Relaxed point defects in BiScS3 (R3c)

Each is one defect in a periodic cell, named by the atoms that it adds and removes. Nearby atoms may have rearranged, and its site needn't be the most stable one. Unless it was free, the lattice is the bulk crystal's, which may come from another functional.

Mo in place of one Bi atom (Bi9MoS30Sc10, charge +3), loosely relaxed in r2SCAN:
50
Lattice="0 -7.8862 -5.9448 10.2445 -5.9147 0 -3.4148 -9.8578 5.9448" pbc="T T T"
Sc 6.82 -11.898 -5.316
S 8.351 -13.584 -4.148
S 0.75 -9.597 -4.113
S 1.149 -6.293 -4.13
S 4.702 -12.229 -4.001
Bi 6.83 -15.783 -2.969
Bi 3.403 -9.868 -2.952
Sc 6.696 -7.886 -2.506
Sc 3.411 -13.842 -2.31
Sc 0.004 -7.839 -2.328
S 6.099 -17.682 -1.074
S 1.946 -15.606 -1.103
S -1.216 -14.153 -1.129
S 9.418 -11.609 -1.098
S 5.437 -9.576 -1.094
S 2.173 -8.233 -1.068
S 6.037 -5.843 -1.12
S 2.016 -3.693 -1.083
S 5.567 -14.191 -1.032
S 2.646 -11.741 -1.048
S -1.393 -9.558 -1.045
S 9.225 -7.697 -1.017
Bi 3.484 -17.785 -0.069
Bi 6.755 -11.858 -0.051
Bi 0.024 -11.705 -0.011
Bi 3.474 -5.951 0.013
Mo 10.171 -5.934 -0.002
Sc -0.039 -15.789 0.528
Sc 6.852 -15.792 0.631
Sc 3.41 -9.872 0.634
Sc 0.038 -3.834 0.583
S 4.271 -19.651 1.846
S 1.349 -17.543 1.793
S 8.075 -10.148 1.838
S 4.645 -16.175 1.901
S 0.781 -13.758 1.913
S 7.623 -13.67 1.874
S -1.97 -11.59 1.904
S 4.806 -11.601 1.922
S 4.192 -7.796 1.918
S 1.381 -5.559 1.925
S 1.222 -10.22 1.951
Bi -3.313 -13.931 2.836
Bi 0.023 -7.669 2.825
Bi 3.273 -13.863 2.857
Sc 6.925 -11.76 3.459
Sc 0.009 -11.909 3.563
S 2.251 -12.228 4.844
S 5.765 -13.992 4.982
S -1.37 -9.834 5.041

Mo in place of one Bi atom (Bi9MoS30Sc10, charge +1, atomic moments summing to 1.8 μB), loosely relaxed in r2SCAN:
50
Lattice="0 -7.8862 -5.9448 10.2445 -5.9147 0 -3.4148 -9.8578 5.9448" pbc="T T T"
Mo 0.062 -7.851 -5.855
Sc 6.891 -11.898 -5.362
S 8.31 -13.657 -4.19
S 0.779 -9.59 -4.18
S 1.093 -6.24 -4.183
S 4.711 -12.228 -4.025
Bi 6.844 -15.828 -2.993
Bi 3.462 -9.839 -2.973
Sc 6.873 -7.878 -2.374
Sc -0.021 -7.832 -2.409
Sc 3.418 -13.825 -2.344
S 6.081 -17.706 -1.063
S 1.957 -15.561 -1.084
S 5.587 -14.181 -1.078
S -1.199 -14.13 -1.127
S 2.658 -11.743 -1.058
S 9.413 -11.64 -1.115
S -1.381 -9.595 -1.116
S 5.438 -9.572 -1.087
S 2.162 -8.233 -1.114
S 9.143 -7.939 -1.075
S 6.001 -5.845 -1.106
S 2.036 -3.704 -1.055
Bi 3.441 -17.758 -0.024
Bi 6.8 -11.855 -0.009
Bi 0.054 -11.784 0.018
Bi 3.443 -5.939 0.011
Sc -0.05 -3.815 0.539
Sc -0.085 -15.817 0.554
Sc 6.85 -15.783 0.574
Sc 3.398 -9.871 0.618
S 1.368 -17.502 1.843
S 4.225 -19.635 1.884
S 4.661 -16.161 1.86
S 0.757 -13.74 1.921
S 7.635 -13.688 1.854
S 4.802 -11.595 1.928
S -1.972 -11.538 1.884
S 8.079 -10.223 1.896
S 4.167 -7.81 1.913
S 1.364 -5.567 1.921
S 1.249 -10.216 1.957
Bi 6.839 -19.634 2.943
Bi 3.342 -13.872 2.91
Bi 0.037 -7.691 2.872
Sc -0.011 -11.87 3.599
Sc 6.83 -11.902 3.578
S 5.62 -13.866 4.923
S 2.226 -12.228 4.858
S -1.212 -9.827 4.961

Mo in place of one Bi atom (Bi9MoS30Sc10, charge -1, atomic moments summing to 1.8 μB), loosely relaxed in r2SCAN:
50
Lattice="0 -7.8862 -5.9448 10.2445 -5.9147 0 -3.4148 -9.8578 5.9448" pbc="T T T"
Mo 0.002 -7.845 -5.685
Sc 6.93 -11.906 -5.397
S 8.233 -13.666 -4.183
S 0.908 -9.665 -4.202
S 1.102 -6.177 -4.169
S 4.696 -12.223 -4.05
S 7.604 -9.783 -4.043
Bi 6.841 -15.839 -2.989
Bi 3.476 -9.852 -2.997
Sc -0.003 -7.872 -2.618
Sc 3.391 -13.813 -2.39
Sc 6.914 -7.87 -2.331
S 6.04 -17.708 -1.065
S 1.961 -15.533 -1.067
S 5.581 -14.172 -1.109
S -1.24 -14.11 -1.095
S 2.657 -11.742 -1.084
S 9.431 -11.646 -1.139
S -1.389 -9.613 -1.144
S 2.168 -8.246 -1.134
S 6.003 -5.829 -1.115
S 2.036 -3.705 -1.102
S 5.482 -9.564 -1.045
S 9.13 -7.958 -1.024
Bi 3.394 -17.744 0.01
Bi 0.034 -11.821 0.028
Bi 6.858 -11.825 -0.013
Bi 3.371 -5.937 0.022
Sc 6.857 -15.778 0.535
Sc -0.103 -15.823 0.576
Sc 3.405 -9.852 0.579
Sc 0.002 -3.847 0.554
S 1.383 -17.459 1.899
S 4.683 -16.157 1.875
S 0.772 -13.714 1.917
S 7.6 -13.713 1.857
S 4.8 -11.568 1.907
S -1.973 -11.507 1.874
S 1.271 -10.216 1.949
S 8.105 -10.244 1.901
S 4.155 -7.815 1.906
S 1.357 -5.637 1.877
Bi 3.409 -13.857 2.949
Bi 6.809 -19.604 2.972
Bi -0.076 -7.905 3.004
Sc 6.789 -11.919 3.597
Sc -0.002 -11.815 3.618
S 5.574 -13.781 4.883
S 2.214 -12.199 4.863
S -1.048 -9.77 4.913

Mo in place of one Bi atom (Bi9MoS30Sc10, charge -3), loosely relaxed in r2SCAN:
50
Lattice="0 -7.8862 -5.9448 10.2445 -5.9147 0 -3.4148 -9.8578 5.9448" pbc="T T T"
Mo 0.018 -7.772 -5.682
Sc 7.098 -11.977 -5.48
S 8.252 -13.713 -4.158
S 0.987 -9.601 -4.191
S 4.722 -12.24 -4.088
S 1.017 -6.096 -4.118
S 7.569 -9.817 -4.05
Bi 6.862 -15.824 -3.043
Bi 3.496 -9.874 -3.036
Sc 0.014 -7.847 -2.611
Sc 3.38 -13.816 -2.409
Sc 6.934 -7.864 -2.328
S -1.392 -9.632 -1.181
S 1.957 -15.53 -1.072
S 5.591 -14.167 -1.143
S -1.258 -14.127 -1.126
S 2.705 -11.764 -1.068
S 9.43 -11.616 -1.138
S 2.177 -8.257 -1.137
S 6.006 -5.828 -1.148
S 2.017 -3.678 -1.127
S 6.013 -17.76 -1.037
S 5.533 -9.535 -0.998
S 9.085 -7.862 -0.963
Bi 3.377 -17.761 0
Bi 0.072 -11.893 0.034
Bi 6.9 -11.811 -0.029
Bi 3.344 -5.896 0.041
Sc -0.32 -15.953 0.517
Sc 6.855 -15.785 0.478
Sc 3.421 -9.836 0.55
Sc 0.007 -3.687 0.53
S 7.593 -13.728 1.824
S -1.974 -11.519 1.814
S 1.332 -17.475 1.873
S 4.689 -16.172 1.851
S 0.723 -13.753 1.884
S 4.803 -11.545 1.902
S 1.286 -10.239 1.923
S 8.142 -10.24 1.903
S 4.14 -7.802 1.884
S 1.367 -5.57 1.858
Bi 6.774 -19.563 2.939
Bi 3.436 -13.839 2.947
Bi -0.08 -7.941 3.038
Sc 6.76 -11.92 3.569
Sc -0.011 -11.827 3.571
S 2.203 -12.214 4.845
S 5.734 -13.811 4.895
S -1.192 -9.851 4.856

Mo in place of one Bi atom (Bi9MoS30Sc10, charge -2, atomic moments summing to 1 μB), loosely relaxed in r2SCAN:
50
Lattice="0 -7.8862 -5.9448 10.2445 -5.9147 0 -3.4148 -9.8578 5.9448" pbc="T T T"
Mo -0.025 -7.847 -5.656
Sc 6.975 -11.94 -5.437
S 0.93 -9.658 -4.183
S 1.081 -6.165 -4.154
S 8.211 -13.665 -4.136
S 4.691 -12.228 -4.088
S 7.568 -9.806 -4.045
Bi 6.832 -15.83 -2.984
Bi 3.467 -9.869 -3.019
Sc 0.009 -7.872 -2.604
Sc 3.394 -13.808 -2.406
Sc 6.936 -7.878 -2.318
S 6.038 -17.724 -1.052
S 1.961 -15.531 -1.067
S 5.585 -14.161 -1.108
S -1.232 -14.114 -1.094
S 2.694 -11.754 -1.078
S -1.397 -9.607 -1.144
S 2.165 -8.269 -1.13
S 5.999 -5.832 -1.137
S -0.804 -5.732 -1.134
S 2.027 -3.692 -1.119
S 5.514 -9.539 -1.003
S 9.133 -7.919 -0.997
Bi 3.388 -17.747 0.015
Bi 0.053 -11.825 0.019
Bi 6.884 -11.786 -0.025
Bi 3.355 -5.932 0.026
Sc 6.854 -15.774 0.528
Sc -0.004 -3.787 0.544
Sc -0.14 -15.855 0.567
Sc 3.426 -9.848 0.572
S 1.375 -17.459 1.904
S 4.695 -16.159 1.887
S 0.751 -13.722 1.889
S 7.601 -13.719 1.853
S 4.819 -11.557 1.915
S -1.983 -11.523 1.863
S 1.28 -10.224 1.932
S 8.12 -10.248 1.923
S 4.143 -7.817 1.91
S 1.349 -5.619 1.872
Bi 6.777 -19.599 2.955
Bi 3.432 -13.834 2.963
Bi -0.081 -7.934 3.004
Sc 6.79 -11.922 3.599
Sc -0.01 -11.804 3.599
S 5.632 -13.817 4.882
S 2.194 -12.2 4.864
S -1.103 -9.781 4.905

Mo in place of one Bi atom (Bi9MoS30Sc10, atomic moments summing to 2.6 μB), relaxed in r2SCAN:
50
Lattice="0 -7.8862 -5.9448 10.2445 -5.9147 0 -3.4148 -9.8578 5.9448" pbc="T T T"
Mo 0.003 -7.861 -5.801
Sc 6.902 -11.882 -5.391
S 8.294 -13.648 -4.188
S 0.84 -9.624 -4.189
S 1.094 -6.246 -4.179
S 7.62 -9.778 -4.052
S 4.712 -12.216 -4.039
Bi 6.844 -15.825 -3.006
Bi 3.452 -9.842 -2.995
Sc 3.399 -13.811 -2.373
Sc -0.007 -7.865 -2.441
Sc 6.898 -7.877 -2.349
S 6.061 -17.695 -1.083
S 1.971 -15.537 -1.068
S 5.586 -14.168 -1.097
S -1.229 -14.12 -1.091
S 2.658 -11.74 -1.07
S -1.389 -9.604 -1.135
S 5.449 -9.56 -1.073
S 2.162 -8.235 -1.11
S 9.151 -7.956 -1.067
S -0.808 -5.754 -1.124
S 6.011 -5.833 -1.11
S 2.03 -3.694 -1.082
Bi 3.427 -17.747 -0.011
Bi 0.04 -11.822 0.025
Bi 6.825 -11.828 -0.013
Bi 3.397 -5.924 0.028
Sc -0.075 -15.831 0.564
Sc 6.842 -15.782 0.553
Sc 3.409 -9.864 0.602
Sc -0.018 -3.846 0.558
S 1.395 -17.48 1.884
S 4.672 -16.148 1.875
S 0.749 -13.73 1.918
S 7.608 -13.704 1.851
S 4.813 -11.575 1.905
S -1.988 -11.536 1.876
S 1.269 -10.222 1.949
S 8.093 -10.234 1.901
S 4.163 -7.811 1.912
S 1.355 -5.615 1.895
Bi 3.393 -13.849 2.946
Bi 6.818 -19.649 2.953
Bi -0.048 -7.871 2.972
Sc 6.807 -11.915 3.595
Sc -0.019 -11.806 3.619
S 5.579 -13.795 4.877
S 2.21 -12.206 4.866
S -1.075 -9.768 4.887

Mo in place of one Bi atom (Bi9MoS30Sc10, charge +2, atomic moments summing to 1 μB), loosely relaxed in r2SCAN:
50
Lattice="0 -7.8862 -5.9448 10.2445 -5.9147 0 -3.4148 -9.8578 5.9448" pbc="T T T"
Sc 6.822 -11.915 -5.316
S 8.304 -13.645 -4.175
S 1.106 -6.293 -4.186
S 0.78 -9.6 -4.14
S 4.695 -12.231 -4.019
Bi 6.82 -15.792 -2.985
Bi 3.424 -9.825 -2.966
Sc 6.851 -7.888 -2.405
Sc -0.028 -7.847 -2.385
Sc 3.392 -13.834 -2.33
S 6.089 -17.703 -1.059
S 1.954 -15.584 -1.083
S 5.568 -14.179 -1.061
S -1.22 -14.145 -1.122
S 2.65 -11.737 -1.057
S 9.423 -11.627 -1.106
S -1.394 -9.577 -1.076
S 5.45 -9.563 -1.083
S 2.158 -8.234 -1.098
S 6.032 -5.815 -1.131
S 9.206 -7.874 -1.042
S 2.056 -3.712 -1.047
Bi 3.47 -17.764 -0.029
Mo -3.412 -17.679 0.035
Bi 6.77 -11.852 -0.045
Bi 0.031 -11.737 -0.001
Bi 3.454 -5.957 0.011
Sc -0.064 -15.845 0.533
Sc 6.845 -15.784 0.604
Sc 3.414 -9.875 0.622
Sc 0 -3.806 0.552
S 4.274 -19.652 1.861
S 1.388 -17.502 1.862
S 4.645 -16.153 1.874
S 0.71 -13.755 1.933
S 7.625 -13.672 1.867
S 4.804 -11.601 1.915
S -1.97 -11.545 1.895
S 1.244 -10.23 1.949
S 8.075 -10.172 1.864
S 4.175 -7.81 1.927
S 1.365 -5.589 1.914
Bi 3.203 -13.855 2.835
Bi -3.358 -13.777 2.935
Bi 0.013 -7.705 2.863
Sc 6.915 -11.773 3.468
Sc -0.02 -11.847 3.618
S 2.25 -12.228 4.842
S 5.761 -14.015 4.938
S -1.227 -9.846 4.996
